Relaxed structures: Fm-3m LiF(100) on P4/nmm LaOF(001)

2 cells of LiF(100) on 1 of LaOF(001), with [010] along [100]; the film is strained by +2.3% and +2.3% in the plane and −1.2% along its normal. The learned potential PET-MAD placed the film on the substrate, for up to three pairs of terminations. DFT then relaxed up to 6 Å on each side of the interface, with the rest of the substrate held and the rest of the film rigid, and the same atoms of each slab alone.

The interface (26 F, 8 La, 18 Li and 8 O atoms), relaxed in r2SCAN+rVV10:
60
Lattice="4.0587 0 0 0 4.0587 0 0 0 53.76" pbc="T T F"
F 0.025 4.056 6.86
La 4.057 2.022 8.216
O 2.029 2.029 9.371
O 4.058 0.001 9.611
La 2.024 4.058 10.75
F 0 0 12.411
F 2.029 2.029 12.411
La 0 2.029 14.055
O 0 0 15.309
O 2.029 2.029 15.309
La 2.029 0 16.564
F 0 0 18.208
F 2.029 2.029 18.208
La 0 2.029 19.852
O 0 0 21.106
O 2.029 2.029 21.106
La 2.029 0 22.361
F 0 0 24.005
F 2.029 2.029 24.005
La 4.047 2.031 25.65
O 2.038 2.032 26.823
O 4.031 0.002 26.984
La 1.925 0.001 28.159
F 0.932 2.033 29.233
F 1.219 0.008 31.108
Li 1.125 2.04 31.093
F 3.164 2.038 31.249
Li 3.229 0.017 31.365
Li 1.183 0.008 33.18
F 3.208 0.01 33.208
F 1.158 2.039 33.175
Li 3.186 2.041 33.176
F 1.171 0.01 35.147
Li 1.163 2.039 35.141
Li 3.201 0.011 35.159
F 3.195 2.039 35.151
Li 1.167 0.01 37.112
F 3.196 0.01 37.112
F 1.167 2.04 37.112
Li 3.196 2.04 37.112
F 1.167 0.01 39.071
Li 3.196 0.01 39.071
Li 1.167 2.04 39.071
F 3.196 2.04 39.071
Li 1.167 0.01 41.029
F 3.196 0.01 41.029
F 1.167 2.04 41.029
Li 3.196 2.04 41.029
F 1.167 0.01 42.988
Li 3.196 0.01 42.988
Li 1.167 2.04 42.988
F 3.196 2.04 42.988
F 3.197 0.01 44.95
F 1.168 2.039 44.95
Li 1.174 0.013 44.962
Li 3.203 2.042 44.962
Li 3.199 0.009 46.872
Li 1.17 2.038 46.872
F 1.17 0.011 46.951
F 3.199 2.04 46.951

The strained slab of Fm-3m LiF(100) alone (18 F and 18 Li atoms), relaxed in r2SCAN+rVV10:
36
Lattice="4.0587 0 0 0 4.0587 0 0 0 28.8" pbc="T T F"
F 1.166 0.012 6.535
F 3.197 2.042 6.535
Li 3.198 0.01 6.593
Li 1.166 2.041 6.597
Li 1.167 0.011 8.508
F 3.196 0.012 8.524
F 1.166 2.041 8.524
Li 3.197 2.041 8.509
F 1.166 0.012 10.481
Li 3.194 0.007 10.484
Li 1.164 2.037 10.485
F 3.195 2.042 10.481
Li 1.165 0.012 12.445
F 3.194 0.012 12.445
F 1.165 2.041 12.445
Li 3.194 2.041 12.445
F 1.165 0.012 14.404
Li 3.194 0.012 14.404
Li 1.165 2.041 14.404
F 3.194 2.041 14.404
Li 1.165 0.012 16.363
F 3.194 0.012 16.363
F 1.165 2.041 16.363
Li 3.194 2.041 16.363
F 1.165 0.012 18.321
Li 3.194 0.012 18.321
Li 1.165 2.041 18.321
F 3.194 2.041 18.321
Li 1.172 0.014 20.295
F 3.195 0.011 20.283
F 1.166 2.041 20.283
Li 3.201 2.043 20.295
Li 3.197 0.01 22.205
Li 1.168 2.04 22.205
F 1.167 0.012 22.284
F 3.197 2.042 22.284
